Relaxed structures from a DFT study of a Si dangling bond (backed by two Si and one Ge, a centre of the Pb family) near the interface of SiO2 on Si0.5Ge0.5(001) strained to Si

They can include metastable forms and reference structures, such as a clean host or a free molecule. Learned potentials proposed many of the starting structures, and made any amorphous part.

A reaction's end (Ge44H7O69Si89, charge +1), relaxed in r2SCAN:
209
Lattice="10.8886 0 0 0 10.8886 0 0.5626 0.159 30.5215" pbc="T T T"
O 2.864 8.151 0.139
O 8.38 2.66 0.25
Si 4.397 4.136 0.628
Si 1.693 7.075 0.583
Si 3.933 9.315 0.623
Si 1.312 1.234 0.701
Si 7.496 7.341 0.749
Si 9.136 9.093 0.738
Si 7.285 1.535 0.758
Si 9.45 3.773 0.837
Si 2.8 5.386 1.864
Ge 5.62 8.223 1.935
Ge 5.722 2.792 2.044
Si 8.31 5.49 1.985
Ge 0.137 8.224 1.954
Si 2.807 10.873 1.996
Si 8.28 10.812 2.11
Ge 0.105 2.625 2.176
Ge 4.215 1.384 3.349
Ge 4.204 6.759 3.296
Si 1.532 4.079 3.389
Ge 9.709 6.787 3.418
Si 1.486 9.548 3.42
Si 7.02 4.156 3.464
Si 6.877 9.548 3.475
Ge 9.618 1.257 3.553
Si 2.874 8.172 4.73
Si 2.888 2.762 4.779
Si 8.321 2.761 4.845
Ge 0.168 5.393 4.84
Ge 5.554 5.431 4.82
Si 8.305 8.189 4.784
Ge 0.144 10.803 4.921
Ge 5.529 10.895 4.858
Ge 1.547 1.38 6.212
Ge 6.96 1.393 6.233
Si 4.192 4.084 6.226
Si 9.662 4.066 6.246
Ge 1.565 6.815 6.201
Ge 6.972 6.822 6.21
Si 4.152 9.509 6.204
Si 9.608 9.483 6.262
Ge 5.585 2.775 7.643
Si 2.865 5.422 7.628
Si 8.298 5.409 7.606
Ge 0.147 8.168 7.627
Ge 5.573 8.214 7.617
Si 2.838 10.853 7.611
Si 8.286 10.867 7.63
Ge 0.16 2.744 7.651
Ge 4.178 1.361 8.997
Ge 9.63 1.354 9.048
Si 1.543 4.083 9.041
Si 6.982 4.099 9.045
Ge 4.199 6.812 9.042
Ge 9.646 6.768 9.018
Si 1.51 9.529 9.028
Si 6.944 9.55 9.035
Si 2.888 2.748 10.428
Ge 11.029 5.385 10.441
Si 2.847 8.208 10.435
Si 8.294 8.173 10.375
Ge 5.549 10.896 10.428
Si 8.306 2.765 10.456
Ge 5.6 5.426 10.454
Ge 11.025 10.848 10.451
Ge 1.555 1.365 11.831
Si 4.216 4.083 11.847
Ge 1.534 6.782 11.835
Si 9.6 9.485 11.786
Si 4.165 9.576 11.831
Ge 6.911 1.411 11.851
Si 9.659 4.076 11.874
Ge 7.003 6.821 11.852
Si 8.242 10.828 13.136
Ge 11.073 2.737 13.246
Si 2.904 5.416 13.244
Ge 10.94 8.115 13.192
Ge 5.573 8.25 13.179
Ge 5.57 2.815 13.348
Si 8.334 5.427 13.277
Si 2.848 10.878 13.291
Ge 9.618 1.255 14.488
Si 1.427 9.457 14.53
Si 1.584 4.082 14.647
Ge 4.285 6.837 14.613
Si 6.951 9.528 14.619
Si 7.015 4.164 14.739
Ge 4.112 1.441 14.772
Ge 9.621 6.794 14.762
Si 8.418 2.701 15.937
Si 2.738 8.113 15.9
Si 10.936 10.736 15.862
Ge 5.81 0.238 15.982
Ge 11.105 5.381 16.079
Ge 5.818 5.715 16.133
Si 8.26 8.264 16.099
Si 3.013 3.017 16.224
O 1.095 0.895 16.566
H 4.853 10.253 17.079
Si 10.1 3.611 17.27
Si 4.233 4.608 17.369
Si 1.796 6.548 17.392
Si 9.453 9.772 17.383
Si 7.412 1.247 17.452
Si 3.654 9.338 17.594
Si 0.821 1.994 17.729
O 2.313 2.65 17.717
Ge 6.93 7.203 17.778
O 3.063 5.644 17.909
O 8.437 10.958 17.939
H 2.775 10.352 18.232
O 5.01 3.976 18.65
H 9.636 4.001 18.612
O 6.831 2.045 18.735
O 1.104 7.213 18.705
O 10.007 8.976 18.703
O 0.352 1.181 19.043
Si 5.302 8.471 18.974
Si 6.327 3.436 19.407
O 7.545 4.514 19.413
O 9.587 6.438 19.478
Si 10.642 7.682 19.461
Si 8.005 6.061 19.68
O 5.825 9.857 19.695
O 4.864 7.431 20.155
Si 10.961 1.241 20.638
O 5.877 3.128 20.906
O 11.075 8.149 20.941
O 9.369 1.192 20.988
O 0.715 2.622 21.137
Si 5.632 10.425 21.218
O 4.661 0.817 21.304
O 7.721 6.352 21.257
O 0.738 10.784 21.262
O 3.29 3.009 21.526
O 7.073 10.883 21.745
Si 4.738 2.37 21.767
Si 4.612 7.664 21.752
O 1.605 4.993 21.907
Si 10.961 9.448 21.906
Si 8.61 0.262 22.096
Si 1.803 3.372 22.065
O 3.075 7.284 22.055
O 4.957 9.218 22.071
O 9.378 9.726 22.136
O 5.568 6.713 22.625
Si 7.068 6.125 22.737
Si 2.343 6.079 22.857
O 7.038 4.559 23.167
O 5.244 2.544 23.293
O 0.804 9.163 23.301
O 8.701 0.979 23.528
O 1.519 2.832 23.555
O 3.483 5.235 23.633
O 7.836 6.974 23.873
O 1.349 6.694 23.96
Si 6.242 3.514 24.134
H 1.968 3.222 24.314
Si 0.717 8.081 24.498
O 10.087 7.786 24.882
Si 8.102 1.203 25.007
O 7.228 2.566 24.987
O 5.374 4.391 25.18
Si 3.936 5.116 25.173
Si 8.642 7.225 25.256
O 7.206 10.792 25.422
O 2.777 4.177 25.818
O 1.481 8.659 25.774
O 4.032 6.571 25.852
O 9.355 1.421 26.004
O 8.751 5.804 26.04
O 7.964 8.355 26.201
O 5.449 8.823 26.196
Si 6.891 9.548 26.425
H 2.895 10.642 26.455
O 0.789 2.661 26.655
Si 4.567 7.661 26.928
Si 2.207 9.458 26.977
Si 10.184 2.215 27.137
Si 2.06 3.543 27.12
O 9.392 3.592 27.488
Si 8.998 5.169 27.51
O 3.298 8.409 27.602
O 3.144 2.602 27.856
O 5.299 4.162 27.924
O 6.923 10.168 27.926
O 5.458 6.839 28.013
O 1.647 4.763 28.085
O 1.112 9.935 28.073
O 5.416 1.46 28.249
O 10.207 6.02 28.207
O 10.367 1.169 28.367
O 7.631 5.326 28.352
Si 4.595 2.823 28.526
Si 6.046 5.447 28.6
Si 6.175 0.233 28.997
Si 0.609 5.521 29.058
Si 11.031 10.752 29.077
O 9.915 9.736 29.683
O 1.428 6.717 29.777
H 7.754 7.272 29.841
O 5.103 10.222 29.819
O 7.263 0.907 29.976
O 4.448 3.12 30.114
O 10.942 4.458 30.13
H 2.441 2.294 30.221
O 5.761 5.387 30.204
O 0.949 0.324 30.397

A reaction's end (Ge44H7O69Si89, charge +1), relaxed in r2SCAN:
209
Lattice="10.8886 0 0 0 10.8886 0 0.5626 0.159 30.5215" pbc="T T T"
O 2.868 8.151 0.139
O 8.383 2.664 0.253
Si 4.393 4.14 0.626
Si 1.693 7.078 0.583
Si 3.936 9.314 0.626
Si 1.318 1.229 0.702
Si 9.136 9.096 0.738
Si 7.285 1.54 0.758
Si 9.453 3.778 0.834
Si 7.501 7.341 0.751
Si 2.8 5.389 1.866
Ge 5.624 8.222 1.936
Ge 5.722 2.796 2.041
Si 8.314 5.49 1.987
Ge 0.139 8.227 1.955
Si 2.812 10.871 2
Si 8.281 10.815 2.11
Ge 0.113 2.629 2.17
Ge 4.223 1.382 3.348
Ge 4.209 6.757 3.297
Si 1.538 4.077 3.391
Ge 9.717 6.786 3.418
Si 1.492 9.546 3.423
Ge 9.626 1.258 3.548
Si 7.024 4.154 3.463
Si 6.883 9.545 3.475
Si 2.881 8.169 4.731
Si 2.896 2.757 4.778
Si 8.328 2.759 4.842
Ge 0.174 5.391 4.841
Ge 5.561 5.428 4.822
Si 8.312 8.186 4.783
Ge 0.149 10.803 4.921
Ge 5.535 10.892 4.857
Ge 1.556 1.376 6.214
Ge 6.97 1.387 6.231
Si 4.202 4.074 6.224
Si 9.668 4.063 6.246
Ge 1.574 6.81 6.201
Ge 6.982 6.817 6.211
Si 4.161 9.505 6.205
Si 9.618 9.477 6.262
Ge 5.598 2.767 7.642
Si 2.874 5.412 7.624
Si 8.309 5.405 7.61
Ge 0.156 8.161 7.629
Ge 5.585 8.21 7.617
Si 2.846 10.845 7.614
Si 8.296 10.861 7.627
Ge 0.169 2.743 7.651
Ge 9.645 1.343 9.044
Ge 4.191 1.352 8.995
Si 1.549 4.084 9.043
Si 6.996 4.088 9.047
Ge 4.216 6.795 9.033
Ge 9.659 6.762 9.024
Si 1.52 9.517 9.033
Si 6.961 9.541 9.037
Si 2.895 2.741 10.418
Si 2.86 8.178 10.425
Si 8.31 8.168 10.384
Ge 5.561 10.886 10.427
Si 8.332 2.758 10.455
Ge 5.618 5.418 10.453
Ge 11.043 5.385 10.455
Ge 11.028 10.834 10.454
Ge 1.559 1.364 11.818
Ge 6.947 1.385 11.844
Si 4.21 4.085 11.834
Si 4.198 9.526 11.812
Si 9.61 9.479 11.805
Si 9.678 4.065 11.886
Ge 1.549 6.781 11.856
Ge 7.023 6.806 11.857
Ge 10.968 8.131 13.216
Ge 5.604 8.225 13.197
Si 2.829 10.819 13.233
Si 8.244 10.8 13.171
Ge 11.077 2.708 13.262
Ge 5.614 2.86 13.309
Si 2.927 5.414 13.262
Si 8.361 5.424 13.288
Ge 4.432 1.149 14.536
Ge 9.618 1.241 14.511
Si 1.592 4.072 14.647
Ge 4.279 6.848 14.636
Si 1.458 9.458 14.581
Si 7.026 4.17 14.747
Si 6.974 9.491 14.658
Ge 9.671 6.781 14.77
H 3.604 1.914 15.911
Si 8.368 2.668 15.936
Si 10.972 10.768 15.903
Si 2.816 8.18 15.964
Ge 11.153 5.392 16.11
Ge 5.837 5.73 16.142
Si 8.316 8.233 16.113
Ge 5.691 10.817 16.188
Si 2.878 3.19 16.432
O 1.09 0.985 16.599
Si 10.014 3.65 17.241
Si 7.333 1.198 17.414
Si 1.836 6.631 17.422
Si 3.991 9.605 17.358
Si 9.464 9.785 17.404
Si 4.274 4.698 17.47
Si 0.693 2.039 17.777
Ge 6.972 7.199 17.81
O 2.132 2.817 17.863
O 8.419 10.96 17.917
O 3.108 5.745 17.974
H 3.095 10.611 17.997
H 9.564 4.075 18.573
O 6.792 2.055 18.687
O 5.033 4.053 18.743
O 1.101 7.268 18.718
O 9.98 8.994 18.743
Si 5.347 8.572 18.916
O 11.133 1.17 19.055
Si 6.348 3.42 19.443
O 7.572 4.488 19.486
O 9.612 6.434 19.493
Si 10.638 7.702 19.486
Si 8.035 6.043 19.708
O 5.928 9.873 19.748
O 4.759 7.535 20.044
Si 10.913 1.238 20.66
O 5.897 3.051 20.926
O 9.33 1.196 21.038
O 11.059 8.154 20.974
O 0.702 2.615 21.126
O 4.639 0.777 21.339
O 7.772 6.358 21.286
Si 5.643 10.406 21.265
O 0.71 10.791 21.279
O 3.288 2.99 21.508
Si 4.565 7.658 21.659
Si 4.726 2.335 21.78
O 1.599 4.974 21.889
Si 10.948 9.454 21.936
O 7.046 10.891 21.869
Si 1.8 3.356 22.049
O 3.037 7.272 22
O 4.953 9.18 22.074
Si 8.597 0.263 22.159
O 9.366 9.727 22.178
O 5.517 6.64 22.461
Si 7.018 6.108 22.712
Si 2.328 6.074 22.828
O 7.007 4.544 23.149
O 5.209 2.534 23.312
O 0.806 9.174 23.328
O 1.523 2.816 23.541
O 8.736 0.986 23.583
O 3.471 5.246 23.618
O 1.332 6.686 23.934
O 7.668 6.971 23.913
Si 6.216 3.51 24.134
H 1.968 3.214 24.297
Si 0.659 8.049 24.48
O 10.004 7.739 24.735
Si 8.09 1.216 25.039
O 7.209 2.574 24.994
O 5.354 4.399 25.175
Si 3.918 5.126 25.158
Si 8.579 7.219 25.23
O 7.187 10.805 25.436
O 2.758 4.191 25.808
O 4.02 6.583 25.834
O 1.335 8.565 25.834
O 8.735 5.813 26.035
O 9.321 1.431 26.061
O 7.971 8.371 26.201
O 5.446 8.825 26.203
H 2.793 10.581 26.316
Si 6.886 9.553 26.431
O 0.773 2.675 26.664
Si 4.547 7.669 26.918
Si 2.139 9.428 26.942
Si 2.049 3.557 27.115
Si 10.172 2.236 27.167
O 9.383 3.616 27.511
Si 8.986 5.193 27.511
O 3.267 8.421 27.569
O 3.138 2.617 27.847
O 5.302 4.163 27.923
O 6.92 10.169 27.935
O 5.421 6.843 28.016
O 1.64 4.779 28.08
O 1.108 9.964 28.072
O 10.199 6.043 28.205
O 5.404 1.461 28.252
O 7.617 5.36 28.349
O 10.372 1.199 28.404
Si 4.589 2.829 28.522
Si 6.031 5.459 28.598
Si 6.171 0.238 29
Si 0.602 5.536 29.053
Si 11.028 10.764 29.088
O 9.911 9.742 29.684
O 1.424 6.727 29.777
H 7.758 7.271 29.844
O 5.103 10.226 29.826
O 7.26 0.917 29.975
O 4.439 3.128 30.112
O 10.936 4.47 30.125
H 2.443 2.273 30.207
O 5.753 5.394 30.204
O 0.947 0.31 30.418

A reaction's end (Ge44H7O69Si89, charge +1), relaxed in r2SCAN:
209
Lattice="10.8886 0 0 0 10.8886 0 0.5626 0.159 30.5215" pbc="T T T"
O 2.864 8.154 0.137
O 8.38 2.664 0.254
Si 4.396 4.143 0.627
Si 1.691 7.08 0.584
Si 3.934 9.317 0.623
Si 1.316 1.236 0.707
Si 9.135 9.098 0.74
Si 7.283 1.54 0.76
Si 9.448 3.78 0.838
Si 7.498 7.343 0.754
Si 2.799 5.39 1.864
Ge 5.62 8.225 1.938
Ge 5.72 2.796 2.044
Si 8.31 5.492 1.992
Ge 0.136 8.227 1.957
Si 2.81 10.872 2.001
Si 8.279 10.816 2.112
Ge 0.108 2.632 2.174
Ge 4.205 6.758 3.298
Ge 4.218 1.384 3.353
Si 1.535 4.08 3.393
Ge 9.713 6.787 3.423
Si 1.488 9.546 3.425
Si 7.02 4.155 3.468
Si 6.879 9.548 3.479
Ge 9.621 1.259 3.551
Si 2.876 8.167 4.733
Si 2.89 2.761 4.784
Si 8.322 2.759 4.847
Ge 0.171 5.393 4.846
Ge 5.554 5.429 4.824
Si 8.307 8.188 4.788
Ge 0.144 10.803 4.922
Ge 5.532 10.894 4.864
Ge 1.55 1.376 6.215
Ge 6.965 1.39 6.241
Si 4.196 4.079 6.232
Si 9.665 4.062 6.249
Ge 1.57 6.811 6.209
Ge 6.974 6.818 6.213
Si 4.154 9.502 6.206
Si 9.611 9.481 6.267
Si 2.87 5.417 7.636
Si 8.299 5.402 7.609
Ge 0.149 8.165 7.635
Ge 5.578 8.21 7.622
Si 2.837 10.841 7.613
Si 8.291 10.862 7.638
Ge 0.162 2.738 7.654
Ge 5.588 2.769 7.651
Ge 4.183 1.342 8.995
Si 1.548 4.073 9.046
Ge 4.207 6.806 9.049
Ge 9.646 6.761 9.02
Si 1.51 9.523 9.04
Si 6.949 9.543 9.043
Ge 9.638 1.348 9.058
Si 6.989 4.093 9.053
Si 2.891 2.723 10.423
Ge 11.027 5.374 10.44
Si 2.856 8.203 10.441
Si 8.299 8.166 10.385
Ge 5.555 10.888 10.437
Si 8.311 2.753 10.466
Ge 5.61 5.421 10.463
Ge 11.027 10.842 10.471
Si 4.233 4.044 11.829
Ge 1.534 6.772 11.826
Si 9.59 9.484 11.805
Si 4.175 9.565 11.844
Ge 1.564 1.355 11.852
Ge 6.918 1.398 11.864
Si 9.666 4.065 11.882
Ge 7.013 6.816 11.87
Si 2.89 5.355 13.197
Ge 10.946 8.108 13.19
Ge 5.585 8.248 13.202
Si 8.217 10.804 13.171
Ge 11.068 2.722 13.264
Si 8.349 5.418 13.289
Si 2.885 10.886 13.313
Ge 5.577 2.801 13.361
Ge 9.602 1.245 14.503
Ge 4.276 6.755 14.544
Si 1.434 9.464 14.523
Si 1.596 4.063 14.654
Si 7.029 4.151 14.746
Si 6.92 9.54 14.682
Ge 4.176 1.417 14.811
Ge 9.638 6.794 14.767
Si 2.695 7.999 15.826
Si 10.934 10.728 15.867
Si 8.416 2.69 15.974
H 3.987 8.992 16.041
Ge 11.156 5.411 16.082
Ge 5.812 5.703 16.128
Si 8.27 8.25 16.102
Ge 5.701 0.106 16.17
Si 3.028 2.994 16.227
O 1.074 0.908 16.566
Si 10.118 3.637 17.268
Si 4.253 4.579 17.378
Si 4.094 9.723 17.426
Si 9.463 9.754 17.388
Si 7.394 1.21 17.465
Si 1.851 6.541 17.471
Si 0.819 2.004 17.736
O 2.324 2.633 17.723
H 2.844 10.461 17.714
Ge 6.955 7.174 17.784
O 8.45 10.938 17.942
O 3.098 5.615 17.962
O 5.052 3.943 18.641
H 9.674 4.042 18.612
O 10.034 8.962 18.705
O 6.869 2.013 18.777
O 1.14 7.209 18.758
Si 5.367 8.523 18.936
O 11.232 1.183 19.044
Si 6.356 3.407 19.424
O 7.572 4.49 19.442
O 9.609 6.428 19.483
Si 10.657 7.678 19.483
Si 8.031 6.038 19.691
O 5.91 9.858 19.736
O 4.743 7.522 20.063
Si 10.951 1.236 20.639
O 5.874 3.121 20.918
O 9.362 1.181 20.998
O 11.063 8.147 20.969
O 0.705 2.616 21.142
O 4.669 0.803 21.305
O 7.756 6.348 21.267
Si 5.652 10.417 21.254
O 0.736 10.782 21.266
O 3.282 2.989 21.525
Si 4.562 7.67 21.683
Si 4.734 2.358 21.771
O 7.07 10.883 21.828
O 1.6 4.98 21.901
Si 10.966 9.452 21.929
O 3.036 7.285 22.026
Si 8.619 0.268 22.13
Si 1.798 3.361 22.066
O 4.95 9.201 22.068
O 9.386 9.732 22.175
O 5.526 6.666 22.484
Si 7.026 6.115 22.711
Si 2.328 6.077 22.845
O 7.01 4.553 23.153
O 5.229 2.532 23.301
O 0.824 9.17 23.319
O 8.732 1.004 23.551
O 1.518 2.827 23.559
O 3.478 5.248 23.624
O 7.702 6.979 23.895
O 1.333 6.684 23.952
Si 6.225 3.512 24.134
H 1.962 3.225 24.316
Si 0.672 8.059 24.486
O 10.017 7.762 24.753
Si 8.103 1.218 25.02
O 7.221 2.576 24.99
O 5.357 4.391 25.176
Si 3.925 5.127 25.165
Si 8.591 7.225 25.229
O 7.205 10.802 25.418
O 2.76 4.198 25.813
O 4.034 6.586 25.835
O 1.359 8.588 25.828
O 9.342 1.431 26.032
O 8.742 5.815 26.026
O 7.969 8.369 26.198
O 5.449 8.834 26.198
H 2.814 10.597 26.342
Si 6.891 9.559 26.424
O 0.78 2.676 26.663
Si 4.557 7.674 26.919
Si 2.154 9.438 26.952
Si 2.054 3.558 27.12
Si 10.177 2.233 27.154
O 9.382 3.611 27.493
Si 8.991 5.189 27.502
O 3.276 8.421 27.573
O 3.144 2.616 27.845
O 5.302 4.17 27.921
O 6.924 10.18 27.925
O 5.434 6.849 28.014
O 1.646 4.775 28.09
O 1.114 9.964 28.077
O 10.205 6.037 28.194
O 5.411 1.466 28.25
O 7.623 5.357 28.341
O 10.367 1.192 28.388
Si 4.594 2.832 28.522
Si 6.038 5.461 28.597
Si 6.173 0.24 28.998
Si 0.602 5.536 29.055
Si 11.027 10.767 29.087
O 9.913 9.744 29.685
O 1.42 6.73 29.777
H 7.757 7.273 29.846
O 5.105 10.225 29.82
O 7.262 0.916 29.976
O 4.444 3.131 30.11
O 10.928 4.474 30.126
H 2.447 2.283 30.218
O 5.76 5.395 30.202
O 0.943 0.326 30.413

A reaction's end (Ge44H7O69Si89, charge +1), relaxed in r2SCAN:
209
Lattice="10.8886 0 0 0 10.8886 0 0.5626 0.159 30.5215" pbc="T T T"
O 2.866 8.157 0.137
O 8.381 2.667 0.254
Si 4.398 4.144 0.625
Si 1.693 7.083 0.58
Si 3.937 9.32 0.621
Si 1.316 1.24 0.703
Si 9.138 9.1 0.739
Si 7.286 1.541 0.759
Si 9.449 3.783 0.837
Si 7.5 7.346 0.753
Si 2.8 5.393 1.862
Ge 5.622 8.228 1.937
Ge 5.723 2.799 2.043
Si 8.311 5.495 1.992
Ge 0.139 8.229 1.956
Si 2.811 10.878 1.997
Si 8.281 10.818 2.112
Ge 0.109 2.635 2.173
Ge 4.206 6.763 3.296
Ge 4.22 1.389 3.351
Si 1.536 4.084 3.391
Ge 9.714 6.792 3.421
Si 1.49 9.551 3.421
Si 7.021 4.158 3.467
Si 6.88 9.551 3.478
Ge 9.622 1.263 3.55
Si 2.879 8.175 4.732
Si 2.892 2.765 4.782
Si 8.324 2.763 4.847
Ge 0.172 5.396 4.844
Ge 5.555 5.433 4.823
Si 8.309 8.192 4.788
Ge 0.145 10.806 4.92
Ge 5.532 10.898 4.862
Ge 1.552 1.378 6.211
Ge 6.964 1.394 6.238
Si 4.197 4.085 6.231
Si 9.666 4.066 6.249
Ge 1.571 6.817 6.203
Ge 6.976 6.821 6.212
Si 4.157 9.509 6.208
Si 9.611 9.486 6.268
Ge 5.59 2.775 7.649
Si 2.871 5.427 7.633
Si 8.3 5.405 7.611
Ge 0.153 8.169 7.631
Ge 5.582 8.214 7.62
Si 2.841 10.852 7.616
Si 8.286 10.868 7.639
Ge 0.165 2.739 7.65
Ge 4.183 1.359 9.001
Si 1.551 4.078 9.038
Ge 4.211 6.813 9.049
Ge 9.65 6.767 9.017
Si 1.512 9.528 9.037
Si 6.946 9.546 9.048
Ge 9.634 1.356 9.053
Si 6.986 4.097 9.056
Si 2.899 2.754 10.431
Ge 11.024 5.369 10.432
Si 2.858 8.211 10.441
Si 8.301 8.167 10.384
Ge 5.547 10.895 10.441
Si 8.31 2.758 10.469
Ge 5.606 5.424 10.466
Ge 11.021 10.844 10.46
Ge 1.547 1.377 11.822
Ge 1.558 6.749 11.81
Si 9.598 9.483 11.801
Ge 6.919 1.399 11.863
Si 4.233 4.07 11.862
Si 9.658 4.079 11.887
Ge 7.01 6.819 11.865
Si 4.168 9.57 11.858
Ge 10.946 8.069 13.162
Ge 5.597 8.252 13.202
Si 8.207 10.785 13.166
Si 2.885 0.078 13.303
Ge 11.092 2.757 13.256
Si 2.918 5.404 13.252
Si 8.34 5.429 13.301
Ge 5.586 2.804 13.366
Ge 9.568 1.298 14.445
Si 1.638 9.297 14.375
Ge 4.304 6.823 14.612
Si 1.6 4.088 14.672
Si 6.911 9.546 14.69
Ge 4.192 1.431 14.828
Si 7.029 4.149 14.767
Ge 9.647 6.789 14.784
H 0.463 9.582 15.492
Si 8.368 2.646 16.001
Si 2.85 8.133 15.97
Si 10.687 10.874 16.027
Ge 11.113 5.373 16.11
Si 8.259 8.247 16.108
Si 3.047 3.015 16.229
Ge 5.826 5.706 16.15
Ge 5.591 10.89 16.176
O 1.064 0.835 16.571
Si 10.095 3.58 17.274
Si 4.22 4.635 17.397
Si 1.797 6.59 17.396
Si 3.969 9.603 17.365
Si 7.24 1.178 17.453
Si 9.304 9.762 17.508
Si 0.84 1.974 17.738
O 2.338 2.594 17.704
Ge 6.943 7.184 17.805
O 3.035 5.656 17.924
H 3.023 10.536 18.036
O 8.26 10.911 18.036
H 9.668 3.953 18.635
O 6.721 2.055 18.715
O 4.981 4.048 18.706
O 1.083 7.278 18.683
O 9.933 8.979 18.79
Si 5.325 8.557 18.91
O 0.358 1.166 19.049
Si 6.293 3.445 19.425
O 7.547 4.485 19.428
O 9.611 6.404 19.479
Si 10.63 7.676 19.489
Si 8.027 6.029 19.685
O 5.907 9.863 19.731
O 4.749 7.524 20.049
Si 10.958 1.218 20.646
O 5.86 3.126 20.927
O 9.366 1.159 20.99
O 11.07 8.124 20.973
O 0.703 2.601 21.149
Si 5.651 10.408 21.246
O 4.673 0.797 21.32
O 7.766 6.333 21.265
O 0.741 10.764 21.268
O 3.275 2.972 21.545
Si 4.568 7.664 21.665
Si 4.732 2.35 21.784
O 7.073 10.87 21.826
O 1.601 4.97 21.903
Si 10.97 9.433 21.93
O 3.043 7.271 22.015
Si 8.62 0.25 22.125
Si 1.791 3.352 22.076
O 4.951 9.192 22.065
O 9.39 9.715 22.174
O 5.53 6.658 22.47
Si 7.028 6.109 22.704
Si 2.339 6.068 22.84
O 7.015 4.549 23.154
O 5.233 2.527 23.312
O 0.827 9.155 23.322
O 8.739 0.991 23.545
O 1.499 2.828 23.571
O 3.488 5.237 23.62
O 7.702 6.975 23.891
O 1.35 6.674 23.954
Si 6.233 3.509 24.136
H 1.948 3.226 24.324
Si 0.679 8.043 24.487
O 10.024 7.736 24.752
Si 8.113 1.213 25.013
O 7.234 2.574 24.987
O 5.367 4.387 25.182
Si 3.934 5.123 25.162
Si 8.592 7.217 25.224
O 7.213 10.802 25.419
O 2.768 4.199 25.817
O 4.042 6.584 25.83
O 1.358 8.576 25.832
O 9.354 1.427 26.024
O 8.731 5.808 26.026
O 7.978 8.367 26.192
O 5.457 8.832 26.198
H 2.812 10.59 26.337
Si 6.899 9.557 26.421
O 0.787 2.678 26.664
Si 4.564 7.671 26.915
Si 2.156 9.431 26.95
Si 10.183 2.231 27.148
Si 2.061 3.558 27.121
O 9.385 3.607 27.492
Si 8.991 5.184 27.5
O 3.283 8.418 27.57
O 3.15 2.614 27.847
O 5.309 4.167 27.924
O 6.932 10.176 27.924
O 5.441 6.847 28.011
O 1.653 4.772 28.095
O 1.119 9.957 28.08
O 10.21 6.033 28.187
O 5.417 1.464 28.25
O 10.372 1.189 28.384
O 7.63 5.353 28.35
Si 4.599 2.83 28.522
Si 6.043 5.46 28.597
Si 6.18 0.238 28.994
Si 0.604 5.536 29.052
Si 11.033 10.765 29.083
O 9.916 9.745 29.686
O 1.42 6.733 29.775
H 7.759 7.274 29.846
O 5.111 10.224 29.819
O 7.266 0.914 29.976
O 4.448 3.129 30.112
O 10.928 4.479 30.127
H 2.445 2.292 30.216
O 5.761 5.397 30.203
O 0.947 0.327 30.41
